Relaxed structures: Aem2 Ta3S2(010) on Pnma GeSe(001)

2 cells of Ta3S2(010) on 2 of GeSe(001), with [100] along [010]; the film is strained by +1.3% and −3.0% in the plane and +1.2% along its normal. The learned potential PET-MAD placed the film on the substrate, for up to three pairs of terminations. DFT then relaxed up to 6 Å on each side of the interface, with the rest of the substrate held and the rest of the film rigid, and the same atoms of each slab alone.

The interface (40 Ge, 32 S, 40 Se and 48 Ta atoms), relaxed in r2SCAN+rVV10:
160
Lattice="7.5709 0 0 0 10.9043 0 0 0 56" pbc="T T F"
Ge 2.84 0.512 7.577
Ge 6.625 0.512 7.577
Se 0.948 1.534 8.937
Se 4.733 1.534 8.937
Se 2.836 9.196 8.857
Se 6.622 9.196 8.857
Ge 0.944 4.102 9.402
Ge 4.729 4.102 9.402
Ge 0.943 9.579 10.537
Ge 4.728 9.579 10.537
Se 2.836 3.809 11.07
Se 6.622 3.809 11.07
Se 0.948 7.088 11.151
Se 4.733 7.088 11.151
Ge 2.839 1.29 11.722
Ge 6.625 1.29 11.722
Ge 2.841 6.818 12.847
Ge 6.627 6.818 12.847
Se 0.946 1.612 13.409
Se 4.732 1.612 13.409
Se 2.839 9.292 13.512
Se 6.625 9.292 13.512
Ge 0.946 4.108 13.992
Ge 4.732 4.108 13.992
Ge 0.946 9.56 15.214
Ge 4.732 9.56 15.214
Se 2.839 3.84 15.694
Se 6.625 3.84 15.694
Se 0.946 7.064 15.797
Se 4.732 7.064 15.797
Ge 2.839 1.344 16.277
Ge 6.625 1.344 16.277
Ge 2.839 6.796 17.5
Ge 6.625 6.796 17.5
Se 0.946 1.612 17.98
Se 4.732 1.612 17.98
Se 2.839 9.292 18.083
Se 6.625 9.292 18.083
Ge 0.946 4.108 18.563
Ge 4.732 4.108 18.563
Ge 0.946 9.56 19.785
Ge 4.732 9.56 19.785
Se 2.839 3.84 20.265
Se 6.625 3.84 20.265
Se 0.946 7.064 20.368
Se 4.732 7.064 20.368
Ge 2.839 1.344 20.848
Ge 6.625 1.344 20.848
Ge 2.839 6.796 22.071
Ge 6.625 6.796 22.071
Se 0.946 1.612 22.551
Se 4.732 1.612 22.551
Se 2.839 9.292 22.654
Se 6.625 9.292 22.654
Ge 0.946 4.108 23.134
Ge 4.732 4.108 23.134
Ge 0.946 9.56 24.356
Ge 4.732 9.56 24.356
Se 2.839 3.84 24.836
Se 6.625 3.84 24.836
Se 0.951 7.064 24.95
Se 4.735 7.074 24.902
Ge 2.842 1.345 25.48
Ge 6.621 1.356 25.492
Ge 2.864 6.73 26.604
Ge 6.619 6.755 26.631
Se 0.958 1.6 27.201
Se 4.72 1.644 27.195
Se 6.624 9.3 27.214
Se 2.863 9.261 27.299
Ge 0.986 4.088 27.731
Ge 4.672 4.154 27.735
Ge 0.919 9.465 28.962
Ge 4.785 9.557 28.952
Se 0.934 6.913 29.112
Se 6.597 3.674 29.344
Se 2.839 3.722 29.5
Se 4.845 6.96 29.535
Ge 6.818 5.812 30.619
Ge 2.787 5.981 30.701
S 7.173 2.406 32.402
S 4.701 5.069 32.445
S 7.173 8.061 32.4
S 4.788 10.621 32.385
Ta 6.745 5.894 33.58
Ta 6.753 0.372 33.69
S 2.865 2.45 33.707
Ta 5.212 3.061 33.702
S 1.51 5.185 33.716
S 2.858 7.902 33.685
Ta 5.182 8.58 33.695
S 1.524 10.641 33.71
Ta 3.849 0.369 34.629
Ta 0.531 3.101 34.621
Ta 3.841 5.823 34.63
Ta 0.543 8.561 34.637
Ta 1.012 0.296 36.074
Ta 6.003 1.732 36.105
Ta 3.377 3.013 36.071
Ta 5.965 4.463 36.085
Ta 1.009 5.747 36.067
Ta 6.003 7.184 36.074
Ta 3.371 8.468 36.066
Ta 5.96 9.909 36.103
Ta 3.844 0.376 37.516
Ta 0.552 3.113 37.523
Ta 3.844 5.828 37.516
Ta 0.552 8.565 37.523
S 2.846 2.453 38.399
S 1.515 5.205 38.406
S 2.846 7.905 38.399
S 1.515 10.658 38.406
Ta 6.742 0.388 38.539
Ta 5.184 3.089 38.531
Ta 6.742 5.84 38.539
Ta 5.184 8.541 38.531
S 7.275 2.455 39.713
S 4.674 5.172 39.713
S 7.275 7.907 39.713
S 4.674 10.624 39.713
S 4.671 2.449 41.157
S 7.27 5.185 41.154
S 4.671 7.901 41.157
S 7.27 10.637 41.154
Ta 5.178 0.367 42.337
Ta 6.737 3.12 42.331
Ta 5.178 5.819 42.337
Ta 6.737 8.572 42.331
S 1.512 2.479 42.457
S 2.845 5.174 42.465
S 1.512 7.931 42.457
S 2.845 10.626 42.465
Ta 0.55 0.387 43.343
Ta 0.55 5.84 43.343
Ta 3.839 3.102 43.355
Ta 3.839 8.554 43.355
Ta 3.355 0.302 44.792
Ta 5.956 1.692 44.755
Ta 1.017 3.024 44.791
Ta 5.997 4.421 44.757
Ta 3.355 5.754 44.792
Ta 5.956 7.144 44.755
Ta 1.017 8.476 44.791
Ta 5.997 9.873 44.757
Ta 0.564 0.367 46.216
Ta 3.824 3.093 46.226
Ta 0.564 5.82 46.216
Ta 3.824 8.545 46.226
Ta 5.222 0.368 47.145
Ta 6.732 3.097 47.147
Ta 5.222 5.82 47.145
Ta 6.732 8.549 47.147
S 1.492 2.477 47.163
S 2.891 5.205 47.165
S 1.492 7.929 47.163
S 2.891 10.658 47.165
S 4.796 2.396 48.459
S 7.162 5.127 48.456
S 4.796 7.848 48.459
S 7.162 10.579 48.456

The strained slab of Aem2 Ta3S2(010) alone (32 S and 48 Ta atoms), relaxed in r2SCAN+rVV10:
80
Lattice="7.5709 0 0 0 10.9043 0 0 0 30.24" pbc="T T F"
S 7.159 2.386 7.064
S 4.807 5.11 7.063
S 7.159 7.838 7.064
S 4.807 10.562 7.063
Ta 6.751 0.346 8.369
S 2.872 2.428 8.391
Ta 5.213 3.07 8.369
S 1.521 5.155 8.392
Ta 6.751 5.798 8.369
S 2.872 7.88 8.391
Ta 5.213 8.522 8.368
S 1.521 10.607 8.392
Ta 3.866 0.345 9.298
Ta 0.528 3.074 9.301
Ta 3.866 5.797 9.298
Ta 0.528 8.526 9.301
Ta 1.01 0.27 10.754
Ta 6.003 1.714 10.783
Ta 3.379 2.992 10.753
Ta 5.96 4.439 10.786
Ta 1.01 5.722 10.754
Ta 6.003 7.166 10.783
Ta 3.379 8.444 10.753
Ta 5.96 9.891 10.786
Ta 3.846 0.36 12.203
Ta 0.554 3.097 12.209
Ta 3.846 5.812 12.203
Ta 0.554 8.549 12.209
S 2.848 2.436 13.086
S 1.517 5.189 13.093
S 2.848 7.888 13.086
S 1.517 10.641 13.093
Ta 6.744 0.371 13.225
Ta 5.186 3.072 13.218
Ta 6.744 5.824 13.225
Ta 5.186 8.524 13.218
S 7.277 2.438 14.4
S 4.676 5.156 14.399
S 7.277 7.891 14.4
S 4.676 10.608 14.399
S 4.673 2.433 15.843
S 7.272 5.169 15.84
S 4.673 7.885 15.843
S 7.272 10.621 15.84
Ta 5.181 0.351 17.024
Ta 6.739 3.104 17.017
Ta 5.181 5.803 17.024
Ta 6.739 8.556 17.017
S 1.514 2.463 17.143
S 1.514 7.915 17.143
S 2.847 5.157 17.151
S 2.847 10.61 17.151
Ta 0.552 0.371 18.029
Ta 3.842 3.085 18.042
Ta 0.552 5.823 18.029
Ta 3.842 8.537 18.042
Ta 5.958 1.676 19.442
Ta 5.999 4.404 19.443
Ta 5.958 7.128 19.442
Ta 5.999 9.857 19.443
Ta 3.357 0.286 19.479
Ta 1.019 3.007 19.477
Ta 3.357 5.738 19.479
Ta 1.019 8.459 19.477
Ta 0.566 0.351 20.903
Ta 3.826 3.076 20.913
Ta 0.566 5.803 20.903
Ta 3.826 8.529 20.913
Ta 5.224 0.352 21.832
S 1.494 2.461 21.849
Ta 6.735 3.081 21.834
Ta 5.224 5.804 21.832
S 1.494 7.913 21.849
Ta 6.735 8.533 21.834
S 2.893 5.189 21.851
S 2.893 10.641 21.851
S 4.798 2.38 23.146
S 7.165 5.11 23.143
S 4.798 7.832 23.146
S 7.165 10.562 23.143
